Relaxed surfaces of ScZr4N (C2/c)

Miller indices refer to the conventional cell with roughly a = 14.4 Å, b = 5.6 Å, c = 6.2 Å, beta = 104.2°. A slab's termination, or an adsorbate's site, needn't be the most stable one. Unless it was free, the lattice is the bulk crystal's, which may come from another functional.

A (100) slab with OH added as an adsorbate (HN8OSc8Zr32), relaxed in r2SCAN with the first 26 atoms held:
50
Lattice="6.2044 0 0 0 11.2111 0 0 0 29.0332" pbc="T T F"
Sc 1.537 5.23 6.403
Sc 4.64 5.981 6.403
Zr 2.394 2.432 7.824
Zr 5.554 3.268 7.786
Zr 2.452 7.943 7.786
Zr 5.496 8.78 7.824
Zr 0.297 0.41 9.142
Zr 3.413 5.19 9.127
Zr 0.31 6.021 9.127
Zr 3.4 10.801 9.142
N 2.214 1.386 9.731
N 5.316 9.825 9.731
N 5.335 4.199 9.792
N 2.233 7.012 9.792
Zr 4.129 2.404 10.401
Zr 1.033 3.196 10.424
Zr 4.135 8.015 10.424
Zr 1.027 8.807 10.401
Zr 2.048 0.403 11.788
Zr 5.146 5.181 11.819
Zr 2.044 6.031 11.819
Zr 5.15 10.808 11.788
Sc 6.015 2.317 13.267
Sc 2.912 3.249 13.267
Sc 6.015 7.962 13.267
Sc 2.912 8.894 13.267
Zr 3.772 0.414 14.727
Zr 0.68 5.186 14.729
Zr 3.775 6.029 14.738
Zr 0.676 10.801 14.721
Zr 1.689 2.41 16.121
Zr 4.789 3.206 16.124
Zr 1.688 8.011 16.114
Zr 4.797 8.809 16.112
N 3.602 1.383 16.778
N 0.492 4.208 16.759
N 3.606 7.013 16.773
N 0.492 9.829 16.775
Zr 2.412 10.794 17.35
Zr 5.516 0.413 17.371
Zr 2.424 5.183 17.443
Zr 5.535 6.03 17.441
Zr 3.413 2.372 18.708
Zr 0.279 3.23 18.75
Zr 3.361 7.927 18.74
Zr 0.312 8.834 18.709
Sc 4.292 5.066 20.131
Sc 1.158 5.989 20.156
O 1.644 8.045 20.35
H 1.786 8.606 21.123

A (100) slab with OH added as an adsorbate (HN8OSc8Zr32), relaxed in r2SCAN with the first 26 atoms held:
50
Lattice="6.2044 0 0 0 11.2111 0 0 0 29.0332" pbc="T T F"
Sc 1.537 5.23 6.403
Sc 4.64 5.981 6.403
Zr 2.394 2.432 7.824
Zr 5.554 3.268 7.786
Zr 2.452 7.943 7.786
Zr 5.496 8.78 7.824
Zr 0.297 0.41 9.142
Zr 3.413 5.19 9.127
Zr 0.31 6.021 9.127
Zr 3.4 10.801 9.142
N 2.214 1.386 9.731
N 5.316 9.825 9.731
N 5.335 4.199 9.792
N 2.233 7.012 9.792
Zr 4.129 2.404 10.401
Zr 1.033 3.196 10.424
Zr 4.135 8.015 10.424
Zr 1.027 8.807 10.401
Zr 2.048 0.403 11.788
Zr 5.146 5.181 11.819
Zr 2.044 6.031 11.819
Zr 5.15 10.808 11.788
Sc 6.015 2.317 13.267
Sc 2.912 3.249 13.267
Sc 6.015 7.962 13.267
Sc 2.912 8.894 13.267
Zr 3.784 0.395 14.745
Zr 0.676 5.177 14.721
Zr 3.785 6.03 14.715
Zr 0.671 10.808 14.751
Zr 1.69 2.397 16.116
Zr 4.789 3.193 16.104
Zr 1.7 8.01 16.108
Zr 4.81 8.803 16.138
N 3.597 7.009 16.746
N 3.615 1.372 16.792
N 0.484 4.175 16.756
N 0.512 9.82 16.806
Zr 5.526 0.402 17.413
Zr 2.409 5.184 17.404
Zr 5.514 6.019 17.415
Zr 2.421 10.797 17.389
Zr 3.397 2.425 18.674
Zr 3.395 7.97 18.741
Zr 0.359 8.763 18.716
Zr 0.248 3.319 18.789
Sc 4.364 5.165 20.134
Sc 1.255 5.914 20.158
O 6.171 4.465 21.012
H 0.101 3.93 21.801
